Relaxed structures: Fm-3m Mg2Sn(110) on Fm-3m Rb2PtCl6(110)

2 cells of Mg2Sn(110) on 1 of Rb2PtCl6(110), with [001] along [1-10]; the film is strained by +3.2% and +3.2% in the plane and −1.5% along its normal. The learned potential PET-MAD placed the film on the substrate, for up to three pairs of terminations. DFT then relaxed up to 6 Å on each side of the interface, with the rest of the substrate held and the rest of the film rigid, and the same atoms of each slab alone.

The interface (36 Cl, 40 Mg, 6 Pt, 12 Rb and 20 Sn atoms), relaxed in r2SCAN+rVV10:
114
Lattice="6.9548 0 0 0 9.8356 0 0 0 57.6" pbc="T T F"
Cl 1.808 4.913 6.983
Cl 5.142 4.918 6.978
Cl 3.479 2.581 8.609
Pt 3.477 4.92 8.604
Cl 3.475 7.259 8.602
Rb 0.002 2.614 8.71
Rb 0.001 7.222 8.712
Cl 1.841 4.918 10.286
Cl 5.117 4.92 10.282
Cl 1.637 0 10.396
Cl 5.317 9.834 10.398
Pt 0 0.002 12.069
Cl 0 2.335 12.084
Rb 3.478 2.467 12.086
Rb 3.479 7.368 12.084
Cl 0.001 7.504 12.087
Cl 1.65 0 13.724
Cl 5.305 0 13.724
Cl 1.828 4.918 13.902
Cl 5.127 4.918 13.902
Rb 0 2.459 15.552
Cl 3.477 2.585 15.552
Pt 3.477 4.918 15.552
Cl 3.477 7.251 15.552
Rb 0 7.377 15.552
Cl 1.828 4.918 17.202
Cl 5.127 4.918 17.202
Cl 1.65 0 17.38
Cl 5.305 0 17.38
Pt 0 0 19.029
Cl 0 2.333 19.029
Rb 3.477 2.459 19.029
Rb 3.477 7.377 19.029
Cl 0 7.503 19.029
Cl 1.65 0 20.679
Cl 5.305 0 20.679
Cl 1.828 4.918 20.857
Cl 5.127 4.918 20.857
Rb 0.013 2.452 22.419
Rb 0.011 7.414 22.415
Cl 3.494 2.599 22.482
Pt 3.486 4.946 22.52
Cl 3.48 7.294 22.478
Cl 1.823 4.961 24.208
Cl 5.177 4.979 24.206
Cl 5.418 0.005 24.374
Cl 1.693 0.117 24.39
Rb 3.556 2.518 25.669
Rb 3.47 7.513 25.736
Pt 0.075 0.337 25.998
Cl 5.345 0.385 27.613
Cl 1.68 0.809 27.64
Cl 0.572 4.096 27.657
Cl 0.906 7.497 28.054
Mg 2.376 4.425 29.223
Mg 6.119 8.589 29.269
Mg 5.922 4.303 29.435
Mg 2.443 8.982 29.367
Sn 4.183 6.604 29.524
Sn 4.064 2.071 29.717
Mg 6.027 1.676 31.752
Sn 0.854 4.098 31.797
Mg 2.522 6.585 31.818
Mg 5.951 6.559 31.807
Sn 0.696 9.016 31.796
Mg 2.353 1.536 31.947
Sn 4.262 1.644 34.186
Mg 2.537 4.105 34.186
Mg 5.984 4.104 34.187
Sn 4.262 6.562 34.186
Mg 2.537 9.023 34.186
Mg 5.984 9.022 34.187
Mg 2.507 1.645 36.532
Mg 6.014 1.646 36.532
Sn 0.784 4.103 36.532
Mg 2.507 6.563 36.532
Mg 6.014 6.564 36.532
Sn 0.784 9.021 36.532
Sn 4.262 1.644 38.877
Mg 2.537 4.105 38.877
Mg 5.984 4.104 38.877
Sn 4.262 6.562 38.877
Mg 2.537 9.023 38.877
Mg 5.984 9.022 38.877
Mg 2.507 1.645 41.223
Mg 6.014 1.646 41.223
Sn 0.784 4.103 41.223
Mg 2.507 6.563 41.223
Mg 6.014 6.564 41.223
Sn 0.784 9.021 41.223
Sn 4.262 1.644 43.568
Mg 2.537 4.105 43.568
Mg 5.984 4.104 43.568
Sn 4.262 6.562 43.568
Mg 2.537 9.023 43.568
Mg 5.984 9.022 43.568
Mg 2.507 1.645 45.914
Mg 6.014 1.646 45.913
Sn 0.784 4.103 45.913
Mg 2.507 6.563 45.914
Mg 6.014 6.564 45.913
Sn 0.784 9.021 45.913
Sn 4.259 1.643 48.29
Mg 2.497 4.104 48.29
Mg 6.021 4.103 48.286
Sn 4.259 6.561 48.29
Mg 2.497 9.022 48.29
Mg 6.021 9.021 48.286
Mg 2.31 1.644 50.403
Mg 6.201 1.643 50.408
Mg 2.31 6.562 50.403
Mg 6.201 6.561 50.408
Sn 0.779 4.101 50.696
Sn 0.779 9.019 50.696

The strained slab of Fm-3m Mg2Sn(110) alone (40 Mg and 20 Sn atoms), relaxed in r2SCAN+rVV10:
60
Lattice="6.9548 0 0 0 9.8356 0 0 0 34.56" pbc="T T F"
Sn 4.378 1.739 6.618
Sn 4.377 6.657 6.618
Mg 2.85 4.197 6.896
Mg 5.905 4.198 6.897
Mg 2.85 9.116 6.895
Mg 5.904 9.116 6.897
Mg 2.665 1.739 9.033
Mg 6.093 1.739 9.033
Sn 0.901 4.198 9.012
Mg 2.665 6.657 9.033
Mg 6.092 6.657 9.032
Sn 0.901 9.116 9.012
Sn 4.38 1.739 11.417
Mg 2.656 4.2 11.417
Mg 6.103 4.199 11.417
Sn 4.38 6.657 11.417
Mg 2.656 9.118 11.417
Mg 6.103 9.117 11.417
Mg 2.625 1.74 13.762
Mg 6.133 1.741 13.762
Sn 0.903 4.198 13.762
Mg 2.625 6.658 13.762
Mg 6.133 6.659 13.762
Sn 0.903 9.116 13.762
Sn 4.38 1.739 16.107
Mg 2.656 4.2 16.108
Mg 6.103 4.199 16.108
Sn 4.38 6.657 16.107
Mg 2.656 9.118 16.108
Mg 6.103 9.117 16.108
Mg 2.625 1.74 18.453
Mg 6.133 1.741 18.453
Sn 0.903 4.198 18.453
Mg 2.625 6.658 18.453
Mg 6.133 6.659 18.453
Sn 0.903 9.116 18.453
Sn 4.38 1.739 20.798
Mg 2.656 4.2 20.798
Mg 6.103 4.199 20.799
Sn 4.38 6.657 20.798
Mg 2.656 9.118 20.798
Mg 6.103 9.117 20.799
Mg 2.625 1.74 23.144
Mg 6.133 1.741 23.144
Sn 0.903 4.198 23.144
Mg 2.625 6.658 23.144
Mg 6.133 6.659 23.144
Sn 0.903 9.116 23.144
Sn 4.377 1.738 25.52
Mg 2.616 4.199 25.52
Mg 6.139 4.198 25.517
Sn 4.377 6.656 25.52
Mg 2.616 9.117 25.52
Mg 6.139 9.116 25.517
Mg 2.429 1.739 27.633
Mg 6.32 1.738 27.639
Mg 2.429 6.656 27.633
Mg 6.32 6.656 27.639
Sn 0.898 4.196 27.926
Sn 0.898 9.113 27.926
